Relaxed structures: R-3 CaPtF6(01-12) on R-3m Sr3V2O8(01-12)

3 cells of CaPtF6(01-12) on 2 of Sr3V2O8(01-12), with [01-1-1] along [2-1-10]; the film is strained by −2.1% and −3.4% in the plane and +1.3% along its normal. The learned potential PET-MAD placed the film on the substrate, for up to three pairs of terminations. DFT then relaxed up to 6 Å on each side of the interface, with the rest of the substrate held and the rest of the film rigid, and the same atoms of each slab alone.

The interface (15 Ca, 90 F, 80 O, 15 Pt, 30 Sr and 20 V atoms), relaxed in r2SCAN+rVV10:
250
Lattice="5.5787 0 0 0 14.8892 0 0 0 56" pbc="T T F"
O 2.357 3.592 7.449
O 2.357 11.036 7.449
Sr 0.085 2.872 8.097
Sr 0.085 10.316 8.097
O 2.166 6.242 8.219
O 2.166 13.687 8.219
V 2.667 4.714 8.674
V 2.667 12.159 8.674
O 4.34 4.606 9.225
O 4.34 12.051 9.225
O 4.301 1.289 9.491
O 4.301 8.733 9.491
O 1.394 1.445 9.61
O 1.394 8.89 9.61
Sr 0.251 6.611 9.803
Sr 0.251 14.056 9.803
O 1.555 4.329 9.967
O 1.555 11.774 9.967
V 2.867 1.159 10.424
V 2.867 8.603 10.424
O 2.736 7.092 11.201
O 2.736 14.536 11.201
Sr 0.032 2.866 11.448
Sr 0.032 10.311 11.448
O 2.986 2.357 11.647
O 2.986 9.801 11.647
O 5.513 5.377 11.989
O 5.513 12.822 11.989
Sr 2.804 4.875 12.232
Sr 2.804 12.32 12.232
O 0.037 0.682 12.462
O 0.037 8.126 12.462
V 0 6.603 13.188
V 0 14.047 13.188
O 1.395 3.368 13.846
O 4.183 3.368 13.846
O 1.395 10.813 13.846
O 4.183 10.813 13.846
Sr 2.789 1.174 14.007
Sr 2.789 8.618 14.007
O 1.395 6.424 14.167
O 4.183 6.424 14.167
O 1.395 13.869 14.167
O 4.183 13.869 14.167
V 0 3.189 14.826
V 0 10.634 14.826
O 0 1.658 15.561
O 0 9.102 15.561
Sr 2.789 4.953 15.766
Sr 2.789 12.397 15.766
O 0 4.414 16.026
O 0 11.859 16.026
O 2.789 0.024 16.344
O 2.789 7.469 16.344
Sr 0 6.93 16.604
Sr 0 14.374 16.604
O 2.789 2.78 16.809
O 2.789 10.225 16.809
V 2.789 1.248 17.544
V 2.789 8.693 17.544
O 1.394 5.458 18.202
O 4.185 5.458 18.202
O 1.394 12.903 18.202
O 4.185 12.903 18.202
Sr 0 3.264 18.363
Sr 0 10.709 18.363
O 1.394 1.07 18.523
O 4.185 1.07 18.523
O 1.394 8.514 18.523
O 4.185 8.514 18.523
V 2.789 5.28 19.182
V 2.789 12.724 19.182
O 2.789 3.748 19.917
O 2.789 11.193 19.917
Sr 0 7.043 20.122
Sr 0 14.488 20.122
O 2.789 6.504 20.381
O 2.789 13.949 20.381
O 0 2.114 20.7
O 0 9.559 20.7
Sr 2.789 1.576 20.959
Sr 2.789 9.02 20.959
O 0 4.87 21.165
O 0 12.315 21.165
V 0 3.339 21.899
V 0 10.783 21.899
O 1.395 0.104 22.558
O 4.183 0.104 22.558
O 1.395 7.549 22.558
O 4.183 7.549 22.558
Sr 2.789 5.354 22.718
Sr 2.789 12.799 22.718
O 1.395 3.16 22.879
O 4.183 3.16 22.879
O 1.395 10.605 22.879
O 4.183 10.605 22.879
V 0 7.37 23.537
V 0 14.815 23.537
O 5.546 5.821 24.2
O 0.029 13.271 24.209
Sr 2.787 1.649 24.502
Sr 2.785 9.11 24.471
O 0.071 1.117 24.782
O 5.538 8.582 24.756
O 2.642 4.117 25.084
O 2.825 11.681 25.072
Sr 5.575 3.678 25.247
O 2.707 6.833 25.274
Sr 0.011 11.115 25.266
O 3.029 14.407 25.653
V 2.747 5.414 26.206
V 2.811 12.854 26.327
O 4.038 2.213 26.856
O 1.537 9.584 26.874
O 4.272 5.234 26.971
Sr 5.559 7.433 27.003
O 4.343 9.725 27.048
O 1.291 12.751 27.125
Sr 5.312 14.851 27.075
O 1.34 5.275 27.174
O 4.17 12.582 27.31
O 1.245 2.067 27.405
V 2.906 9.256 27.887
V 2.84 2.059 28.087
O 3.04 7.623 28.105
Sr 5.47 3.821 28.539
Sr 0.256 11.099 28.594
O 3.205 0.598 28.9
O 3.082 3.357 29.137
O 2.652 10.154 29.341
F 5.514 8.697 29.541
F 5.306 13.925 29.924
F 4.795 6.32 30.513
F 5.296 1.877 30.642
F 1.022 4.461 30.56
F 2.032 12.457 30.601
F 1.873 7.137 30.68
F 5.021 11.398 30.942
Ca 3.478 0.438 31.135
Pt 0.177 7.844 31.277
Ca 2.982 5.361 31.48
Ca 2.961 10.491 31.506
Pt 0.405 13.021 31.501
F 2.356 2.315 31.552
Pt 0.627 3.084 31.89
F 4.057 8.545 31.892
F 1.088 9.376 32.014
F 1.386 14.602 31.964
F 4.493 3.905 32.21
F 4.319 13.553 32.318
F 1.581 4.329 32.988
F 0.5 6.986 32.997
F 1.058 12.052 33.058
F 0.326 1.839 33.317
F 3.378 0.946 33.596
F 3.43 6.009 33.647
F 3.514 10.96 33.635
F 2.915 8.525 34.629
F 5.529 9.469 34.67
F 2.926 13.455 34.67
F 5.516 14.404 34.662
F 3.03 3.446 34.793
F 5.539 4.518 34.766
Ca 1 7.564 35.25
Pt 3.805 0.16 35.314
Pt 3.811 5.119 35.349
Pt 3.816 10.088 35.336
Ca 1.014 12.579 35.343
Ca 1.029 2.636 35.357
F 2.126 0.827 35.996
F 4.68 1.732 36.019
F 2.126 5.79 35.996
F 4.68 6.695 36.019
F 2.126 10.753 35.996
F 4.68 11.658 36.019
F 4.179 4.301 37.047
F 4.179 9.264 37.047
F 4.179 14.227 37.047
F 1.302 3.454 37.426
F 1.302 8.417 37.426
F 1.302 13.38 37.426
F 0.801 1.063 38.45
F 3.353 1.963 38.481
F 0.801 6.026 38.45
F 3.353 6.926 38.481
F 0.801 10.989 38.45
F 3.353 11.889 38.481
Ca 4.456 0.153 39.151
Pt 1.668 2.637 39.153
Ca 4.456 5.116 39.151
Pt 1.668 7.6 39.153
Ca 4.456 10.079 39.151
Pt 1.668 12.563 39.153
F 5.559 3.308 39.829
F 5.559 8.271 39.829
F 5.559 13.235 39.829
F 2.534 4.213 39.852
F 2.534 9.176 39.852
F 2.534 14.139 39.852
F 2.033 1.819 40.88
F 2.033 6.782 40.88
F 2.033 11.745 40.88
F 4.734 0.972 41.258
F 4.734 5.935 41.258
F 4.734 10.898 41.258
F 4.234 3.545 42.283
F 1.207 4.444 42.314
F 4.234 8.508 42.283
F 1.207 9.408 42.314
F 4.234 13.471 42.283
F 1.207 14.371 42.314
Pt 5.101 0.155 42.985
Ca 2.31 2.635 42.984
Pt 5.101 5.118 42.985
Ca 2.31 7.598 42.984
Pt 5.101 10.081 42.985
Ca 2.31 12.561 42.984
F 3.393 0.781 43.653
F 0.407 1.729 43.679
F 3.393 5.744 43.653
F 0.407 6.692 43.679
F 3.393 10.707 43.653
F 0.407 11.655 43.679
F 5.447 4.245 44.683
F 5.447 9.208 44.683
F 5.447 14.171 44.683
F 2.571 3.286 45.167
F 2.571 8.249 45.167
F 2.571 13.212 45.167
F 2.167 0.839 46.245
F 4.766 1.821 46.178
F 2.167 5.802 46.245
F 4.766 6.784 46.178
F 2.167 10.765 46.245
F 4.766 11.747 46.178
Ca 0.238 4.863 46.762
Ca 0.238 9.826 46.762
Ca 0.238 14.789 46.762
Pt 3.061 2.429 46.88
Pt 3.061 7.392 46.88
Pt 3.061 12.355 46.88
F 3.945 4.014 47.545
F 3.945 8.977 47.545
F 3.945 13.94 47.545
F 1.355 3.055 47.586
F 1.355 8.018 47.586
F 1.355 12.981 47.586
F 3.541 1.569 48.512
F 3.541 6.532 48.512
F 3.541 11.495 48.512

The strained slab of R-3 CaPtF6(01-12) alone (15 Ca, 90 F and 15 Pt atoms), relaxed in r2SCAN+rVV10:
120
Lattice="5.5787 0 0 0 14.8892 0 0 0 32" pbc="T T F"
F 4.775 9.081 6.791
F 5.285 14.103 6.844
F 5.059 2.093 6.972
F 1.161 4.539 6.993
F 1.73 7.566 7.209
F 1.923 12.113 7.245
F 4.667 6.487 7.397
F 2.183 2.212 7.777
F 4.827 11.583 7.773
Pt 0.06 7.993 8.126
Ca 3.75 0.65 8.208
Pt 0.538 3.155 8.207
Ca 3.065 10.339 8.195
Pt 0.484 12.995 8.232
Ca 2.753 5.71 8.297
F 4.455 4.074 8.619
F 1.744 14.42 8.615
F 1.044 9.514 8.811
F 3.982 8.384 9.059
F 4.607 13.754 9.249
F 1.589 4.139 9.498
F 0.047 1.834 9.564
F 0.899 6.929 9.571
F 1.145 11.978 9.765
F 3.522 10.92 10.324
F 3.268 1.043 10.4
F 3.461 6.022 10.388
F 5.54 4.505 11.442
F 2.906 8.513 11.406
F 5.528 9.443 11.391
F 2.943 13.462 11.41
F 3 3.477 11.49
F 0.005 14.506 11.478
Ca 1.007 2.568 11.867
Ca 1.008 7.561 11.987
Ca 1.015 12.57 12.014
Pt 3.809 0.173 12.06
Pt 3.821 5.12 12.071
Pt 3.821 10.087 12.05
F 2.134 0.831 12.708
F 4.688 1.736 12.732
F 2.134 5.794 12.708
F 4.688 6.699 12.732
F 2.134 10.757 12.708
F 4.688 11.662 12.732
F 4.187 4.305 13.759
F 4.187 9.268 13.759
F 4.187 14.231 13.759
F 1.31 3.458 14.138
F 1.31 8.421 14.138
F 1.31 13.384 14.138
F 0.809 1.067 15.162
F 3.361 1.967 15.194
F 0.809 6.03 15.162
F 3.361 6.93 15.194
F 0.809 10.993 15.162
F 3.361 11.893 15.194
Ca 4.464 0.157 15.864
Pt 1.676 2.641 15.865
Ca 4.464 5.12 15.864
Pt 1.676 7.604 15.865
Ca 4.464 10.083 15.864
Pt 1.676 12.567 15.865
F 5.567 3.313 16.541
F 5.567 8.276 16.541
F 5.567 13.239 16.541
F 2.542 4.217 16.564
F 2.542 9.18 16.564
F 2.542 14.143 16.564
F 2.041 1.823 17.592
F 2.041 6.786 17.592
F 2.041 11.749 17.592
F 4.742 0.976 17.97
F 4.742 5.939 17.97
F 4.742 10.902 17.97
F 4.242 3.549 18.995
F 1.215 4.449 19.026
F 4.242 8.512 18.995
F 1.215 9.412 19.026
F 4.242 13.475 18.995
F 1.215 14.375 19.026
Pt 5.109 0.159 19.697
Ca 2.318 2.639 19.696
Pt 5.109 5.122 19.697
Ca 2.318 7.602 19.696
Pt 5.109 10.085 19.697
Ca 2.318 12.565 19.696
F 3.401 0.785 20.365
F 0.415 1.733 20.391
F 3.401 5.748 20.365
F 0.415 6.696 20.391
F 3.401 10.711 20.365
F 0.415 11.659 20.391
F 5.455 4.249 21.395
F 5.455 9.212 21.395
F 5.455 14.175 21.395
F 2.579 3.29 21.879
F 2.579 8.253 21.879
F 2.579 13.217 21.879
F 4.773 1.825 22.89
F 4.773 6.788 22.89
F 4.773 11.751 22.89
F 2.175 0.843 22.957
F 2.175 5.806 22.957
F 2.175 10.769 22.957
Ca 0.246 4.867 23.474
Ca 0.246 9.83 23.474
Ca 0.246 14.793 23.474
Pt 3.069 2.433 23.592
Pt 3.069 7.396 23.592
Pt 3.069 12.359 23.592
F 1.363 3.059 24.298
F 3.953 4.018 24.257
F 1.363 8.022 24.298
F 3.953 8.981 24.257
F 1.363 12.985 24.298
F 3.953 13.944 24.257
F 3.549 1.573 25.224
F 3.549 6.536 25.224
F 3.549 11.499 25.224
